Relaxed structures: Pm-3m CsBr(110) on I41/amd ZrSiO4(100)

3 cells of CsBr(110) on 2 of ZrSiO4(100), with [1-10] along [001]; the film is strained by +3.1% and −0.8% in the plane and −0.4% along its normal. The learned potential PET-MAD placed the film on the substrate, for up to three pairs of terminations. DFT then relaxed up to 6 Å on each side of the interface, with the rest of the substrate held and the rest of the film rigid, and the same atoms of each slab alone.

The interface (18 Br, 18 Cs, 96 O, 24 Si and 24 Zr atoms), relaxed in r2SCAN+rVV10:
180
Lattice="5.9897 0 0 0 13.211 0 0 0 50.4" pbc="T T F"
O 4.749 3.301 7.093
O 5.731 6.604 7.091
O 4.749 9.906 7.093
O 5.731 13.209 7.091
O 3.387 1.187 8.137
O 1.107 2.111 8.135
O 1.106 4.492 8.134
O 3.385 5.413 8.134
O 3.387 7.793 8.137
O 1.107 8.716 8.135
O 1.106 11.097 8.134
O 3.385 12.019 8.134
Si 5.958 3.301 8.15
Si 4.524 6.603 8.151
Si 5.958 9.906 8.15
Si 4.524 13.208 8.151
Zr 3.065 3.301 8.312
Zr 1.425 6.603 8.311
Zr 3.065 9.906 8.312
Zr 1.425 13.209 8.311
O 4.981 3.302 9.499
O 5.503 6.604 9.498
O 4.981 9.907 9.499
O 5.503 13.209 9.498
O 1.899 -0.001 10.349
O 2.592 3.302 10.349
O 1.899 6.604 10.349
O 2.592 9.908 10.349
Si 2.987 -0.001 11.565
Zr 5.971 0 11.562
O 4.055 1.22 11.569
O 0.436 2.082 11.569
Si 1.505 3.302 11.566
Zr 4.512 3.303 11.562
O 0.436 4.522 11.57
O 4.056 5.385 11.57
Si 2.987 6.604 11.565
Zr 5.971 6.605 11.562
O 4.055 7.825 11.569
O 0.436 8.687 11.569
Si 1.505 9.907 11.566
Zr 4.512 9.908 11.562
O 0.436 11.127 11.57
O 4.056 11.99 11.57
O 1.922 0 12.784
O 2.571 3.303 12.784
O 1.922 6.606 12.784
O 2.571 9.908 12.784
O 5.565 0 13.65
O 4.917 3.303 13.65
O 5.565 6.606 13.65
O 4.917 9.908 13.65
Zr 1.497 0 14.868
Si 4.492 0 14.868
O 3.419 1.218 14.868
O 1.073 2.085 14.868
Si 0 3.303 14.868
Zr 2.995 3.303 14.868
O 1.073 4.521 14.868
O 3.419 5.387 14.868
Zr 1.497 6.606 14.868
Si 4.492 6.606 14.868
O 3.419 7.824 14.868
O 1.073 8.69 14.868
Si 0 9.908 14.868
Zr 2.995 9.908 14.868
O 1.073 11.126 14.868
O 3.419 11.993 14.868
O 5.565 0 16.087
O 4.917 3.303 16.087
O 5.565 6.606 16.087
O 4.917 9.908 16.087
O 1.922 0 16.953
O 2.571 3.303 16.953
O 1.922 6.606 16.953
O 2.571 9.908 16.953
Zr 0 0 18.171
Si 2.995 0 18.171
O 4.068 1.218 18.171
O 0.424 2.085 18.171
Si 1.497 3.303 18.171
Zr 4.492 3.303 18.171
O 0.424 4.521 18.171
O 4.068 5.387 18.171
Zr 0 6.606 18.171
Si 2.995 6.606 18.171
O 4.068 7.824 18.171
O 0.424 8.69 18.171
Si 1.497 9.908 18.171
Zr 4.492 9.908 18.171
O 0.424 11.126 18.171
O 4.068 11.993 18.171
O 1.922 0 19.389
O 2.571 3.303 19.389
O 1.922 6.606 19.389
O 2.571 9.908 19.389
O 5.565 0 20.256
O 4.917 3.303 20.256
O 5.565 6.606 20.256
O 4.917 9.908 20.256
O 3.429 1.222 21.46
O 1.063 2.081 21.46
Si 0.003 3.304 21.464
Zr 2.988 3.309 21.455
O 1.065 4.527 21.461
O 3.432 5.389 21.48
Zr 1.51 6.612 21.487
Si 4.508 6.607 21.492
O 3.431 7.824 21.483
O 1.061 8.689 21.483
Zr 2.982 9.902 21.487
Si 5.974 9.907 21.492
O 1.06 11.124 21.48
O 3.428 11.986 21.461
Zr 1.505 13.205 21.455
Si 4.489 13.209 21.464
O 4.906 3.309 22.679
O 5.585 6.61 22.719
O 4.897 9.904 22.719
O 5.576 13.205 22.679
O 2.527 3.321 23.497
O 1.966 13.194 23.496
O 1.95 6.62 23.561
O 2.543 9.894 23.561
Zr 0.03 0.009 24.704
Zr 4.463 3.294 24.705
Si 2.962 0.016 24.797
O 4.089 1.201 24.761
O 0.404 2.101 24.761
Si 1.531 3.287 24.798
O 4.097 5.392 24.778
Zr 0.046 6.595 24.822
Si 2.983 6.59 24.842
Si 1.51 9.924 24.842
Zr 4.447 9.919 24.821
O 0.396 11.122 24.777
O 0.404 4.477 24.896
O 4.087 7.805 24.913
O 0.406 8.709 24.914
O 4.089 12.037 24.895
O 1.776 0.045 25.89
O 2.716 3.257 25.89
O 1.845 6.545 25.981
O 2.648 9.969 25.981
Br 5.204 6.195 27.788
Br 5.281 10.323 27.788
Br 5.243 1.657 28.049
Cs 2.247 8.259 28.284
Cs 2.102 4.046 28.436
Cs 2.396 12.476 28.436
Cs 5.244 8.261 31.139
Cs 5.21 3.829 31.184
Cs 5.278 12.694 31.185
Br 2.25 1.655 31.273
Br 2.248 6.1 31.313
Br 2.251 10.421 31.313
Br 5.245 1.655 34.22
Cs 2.25 3.857 34.22
Br 5.245 6.059 34.22
Cs 2.25 8.261 34.22
Br 5.245 10.462 34.22
Cs 2.25 12.664 34.22
Br 2.25 1.655 37.229
Cs 5.245 3.857 37.229
Br 2.25 6.059 37.229
Cs 5.245 8.261 37.229
Br 2.25 10.462 37.229
Cs 5.245 12.664 37.229
Cs 2.261 3.865 40.248
Cs 2.261 8.269 40.248
Cs 2.261 12.673 40.248
Br 5.239 1.651 40.251
Br 5.239 6.055 40.251
Br 5.239 10.458 40.251
Cs 5.243 3.855 43.245
Cs 5.243 8.258 43.245
Cs 5.243 12.662 43.245
Br 2.246 1.651 43.26
Br 2.246 6.055 43.26
Br 2.246 10.458 43.26

The strained slab of Pm-3m CsBr(110) alone (18 Br and 18 Cs atoms), relaxed in r2SCAN+rVV10:
36
Lattice="5.9897 0 0 0 13.211 0 0 0 28.8" pbc="T T F"
Br 5.24 1.66 6.85
Cs 2.237 3.859 6.876
Br 5.235 6.064 6.852
Cs 2.25 8.273 6.882
Br 5.242 10.47 6.855
Cs 2.261 12.681 6.877
Br 2.255 1.656 9.864
Cs 5.26 3.846 9.866
Br 2.253 6.053 9.859
Cs 5.252 8.258 9.885
Br 2.255 10.469 9.86
Cs 5.247 12.668 9.869
Br 5.255 1.653 12.91
Cs 2.26 3.855 12.91
Br 5.255 6.057 12.91
Cs 2.26 8.258 12.91
Br 5.255 10.46 12.91
Cs 2.26 12.662 12.91
Br 2.26 1.653 15.919
Cs 5.255 3.855 15.919
Br 2.26 6.057 15.919
Cs 5.255 8.258 15.919
Br 2.26 10.46 15.919
Cs 5.255 12.662 15.919
Br 5.249 1.649 18.941
Cs 2.272 3.863 18.938
Br 5.249 6.052 18.941
Cs 2.272 8.267 18.938
Br 5.249 10.456 18.941
Cs 2.272 12.671 18.938
Br 2.256 1.649 21.95
Cs 5.253 3.852 21.935
Br 2.256 6.053 21.95
Cs 5.253 8.256 21.935
Br 2.256 10.456 21.95
Cs 5.253 12.66 21.935
